Relaxed structures: Fm-3m PbTe(100) on Fm-3m Cs2PbCl6(100)

5 cells of PbTe(100) on 2 of Cs2PbCl6(100), with [031] along [001]; the film is strained by +0.8% and +0.8% in the plane and +0.1% along its normal. The learned potential PET-MAD placed the film on the substrate, for up to three pairs of terminations. DFT then relaxed up to 6 Å on each side of the interface, with the rest of the substrate held and the rest of the film rigid, and the same atoms of each slab alone.

The interface (48 Cl, 16 Cs, 43 Pb and 35 Te atoms), relaxed in r2SCAN+rVV10:
142
Lattice="7.3373 7.3373 0 -7.3373 7.3373 0 0 0 57.6" pbc="T T F"
Cl -3.671 10.999 7.144
Cl 3.666 10.999 7.144
Cs -3.676 7.33 7.448
Cs 3.661 7.33 7.448
Cl -5.453 5.463 9.722
Cl -1.884 5.464 9.719
Cl 1.885 5.463 9.722
Cl 5.454 5.464 9.719
Cl -5.452 9.199 9.724
Cl -1.885 9.195 9.722
Cl 1.885 9.199 9.724
Cl 5.452 9.195 9.722
Pb -3.667 11 9.707
Pb 3.671 11 9.707
Cl -3.664 3.666 12.248
Cl -3.664 11.004 12.248
Cs 0.005 3.665 12.316
Cs 0.005 11.002 12.316
Cs -3.665 7.333 12.382
Cl -0.002 7.334 12.418
Cs 3.672 7.333 12.382
Cl 7.335 7.334 12.418
Pb 0 0 14.961
Cl -1.799 1.799 14.961
Cl 1.799 1.799 14.961
Cl -5.538 5.538 14.961
Cl -1.799 5.538 14.961
Cl 1.799 5.538 14.961
Cl 5.538 5.538 14.961
Pb 0 7.337 14.961
Cl -1.799 9.136 14.961
Cl 1.799 9.136 14.961
Cl 0 0 17.505
Cl 0 7.337 17.505
Cl -3.669 3.669 17.605
Cs 0 3.669 17.555
Cl 3.669 3.669 17.605
Cs -3.669 7.337 17.555
Cs 3.669 7.337 17.555
Cs 0 11.006 17.555
Cl -1.87 1.87 20.15
Cl 1.87 1.87 20.15
Pb -3.669 3.669 20.15
Pb 3.669 3.669 20.15
Cl -5.468 5.468 20.15
Cl -1.87 5.468 20.15
Cl 1.87 5.468 20.15
Cl 5.468 5.468 20.15
Cl -1.87 9.207 20.15
Cl 1.87 9.207 20.15
Cs 0.003 3.658 22.694
Cl -3.659 10.998 22.694
Cs 0 10.995 22.747
Cl 3.66 11.007 22.694
Cs -3.667 7.33 22.79
Cs 3.668 7.332 22.758
Cl -0.001 7.353 22.806
Cl 0.006 14.633 22.814
Cl -1.812 1.822 25.266
Cl -1.786 5.505 25.305
Cl 1.822 5.484 25.257
Pb 0.031 7.281 25.349
Cl -5.544 9.123 25.328
Cl 5.529 5.543 25.37
Pb 7.307 7.356 25.358
Cl -1.781 9.07 25.405
Cl 1.802 9.105 25.369
Cl 1.771 12.9 25.425
Cs 0.009 3.651 27.549
Cs -0.015 10.98 27.614
Cl 0.089 7.205 27.937
Cl 7.234 7.438 27.956
Te 2.203 2.822 30.904
Te -2.179 4.274 30.915
Te 3.677 7.22 30.932
Pb -0.707 1.235 31.016
Pb 0.694 5.904 31.036
Pb -3.675 7.233 31.026
Te -0.741 8.743 31.035
Te 0.767 13.044 31.022
Pb 2.278 10.144 31.144
Pb -2.292 11.659 31.144
Pb 2.179 2.815 34.047
Te -0.719 1.335 34.136
Pb -2.16 4.288 34.054
Te 0.747 5.764 34.136
Te -3.656 7.219 34.123
Pb 3.68 7.224 34.082
Pb -0.738 8.699 34.124
Pb 0.755 13.085 34.116
Te 2.232 10.149 34.181
Te -2.206 11.626 34.179
Pb -0.721 1.352 37.446
Te 2.214 2.82 37.446
Te -2.188 4.287 37.446
Pb 0.747 5.754 37.446
Pb -3.656 7.222 37.446
Te 3.681 7.222 37.446
Te -0.721 8.689 37.446
Pb 2.214 10.157 37.446
Pb -2.188 11.624 37.446
Te 0.747 13.092 37.446
Te -0.721 1.352 40.704
Pb 2.214 2.82 40.704
Pb -2.188 4.287 40.704
Te 0.747 5.754 40.704
Te -3.656 7.222 40.704
Pb 3.681 7.222 40.704
Pb -0.721 8.689 40.704
Te 2.214 10.157 40.704
Te -2.188 11.624 40.704
Pb 0.747 13.092 40.704
Pb -0.721 1.352 43.962
Te 2.214 2.82 43.962
Te -2.188 4.287 43.962
Pb 0.747 5.754 43.962
Pb -3.656 7.222 43.962
Te 3.681 7.222 43.962
Te -0.721 8.689 43.962
Pb 2.214 10.157 43.962
Pb -2.188 11.624 43.962
Te 0.747 13.092 43.962
Te -0.724 1.343 47.258
Te 0.744 5.745 47.258
Te -3.658 7.212 47.258
Te 2.211 10.147 47.258
Te -2.191 11.615 47.258
Pb 2.218 2.817 47.355
Pb -2.184 4.285 47.355
Pb 3.686 7.22 47.355
Pb -0.717 8.687 47.355
Pb 0.751 13.089 47.355
Pb -0.73 1.372 50.324
Pb 0.738 5.774 50.324
Pb -3.665 7.242 50.324
Pb 2.205 10.177 50.324
Pb -2.197 11.644 50.324
Te 2.208 2.816 50.47
Te -2.195 4.283 50.47
Te 3.675 7.218 50.47
Te -0.727 8.685 50.47
Te 0.74 13.088 50.47

The strained slab of Fm-3m PbTe(100) alone (35 Pb and 35 Te atoms), relaxed in r2SCAN+rVV10:
70
Lattice="7.3373 7.3373 0 -7.3373 7.3373 0 0 0 33.6" pbc="T T F"
Te 2.229 2.794 7.038
Te -2.171 4.261 7.039
Te 3.697 7.196 7.036
Te -0.705 8.663 7.037
Te 0.764 13.066 7.036
Pb -0.763 1.368 7.18
Pb 0.706 5.769 7.183
Pb -3.697 7.238 7.177
Pb 2.175 10.17 7.174
Pb -2.228 11.639 7.173
Te -0.716 1.325 10.247
Pb 2.221 2.801 10.158
Pb -2.176 4.272 10.158
Te 0.759 5.731 10.245
Te -3.647 7.197 10.246
Pb 3.689 7.204 10.155
Pb -0.711 8.67 10.157
Te 2.223 10.134 10.244
Te -2.18 11.597 10.244
Pb 0.756 13.075 10.156
Pb -0.721 1.339 13.54
Te 2.214 2.806 13.54
Te -2.188 4.273 13.54
Pb 0.747 5.741 13.54
Pb -3.656 7.208 13.54
Te 3.681 7.208 13.54
Te -0.721 8.676 13.54
Pb 2.214 10.143 13.54
Pb -2.188 11.611 13.54
Te 0.747 13.078 13.54
Te -0.721 1.339 16.798
Pb 2.214 2.806 16.798
Pb -2.188 4.273 16.798
Te 0.747 5.741 16.798
Te -3.656 7.208 16.798
Pb 3.681 7.208 16.798
Pb -0.721 8.676 16.798
Te 2.214 10.143 16.798
Te -2.188 11.611 16.798
Pb 0.747 13.078 16.798
Pb -0.721 1.339 20.056
Te 2.214 2.806 20.056
Te -2.188 4.273 20.056
Pb 0.747 5.741 20.056
Pb -3.656 7.208 20.056
Te 3.681 7.208 20.056
Te -0.721 8.676 20.056
Pb 2.214 10.143 20.056
Pb -2.188 11.611 20.056
Te 0.747 13.078 20.056
Te -0.724 1.329 23.352
Pb 2.218 2.804 23.449
Pb -2.184 4.271 23.449
Te 0.744 5.731 23.352
Te -3.658 7.199 23.352
Pb 3.686 7.206 23.449
Pb -0.717 8.674 23.449
Te 2.212 10.134 23.352
Te -2.191 11.601 23.352
Pb 0.751 13.076 23.449
Pb -0.73 1.359 26.418
Pb 0.738 5.761 26.418
Pb -3.665 7.228 26.418
Pb 2.205 10.163 26.418
Pb -2.197 11.631 26.418
Te 2.208 2.802 26.564
Te -2.195 4.27 26.564
Te 3.675 7.205 26.564
Te -0.727 8.672 26.564
Te 0.741 13.074 26.564
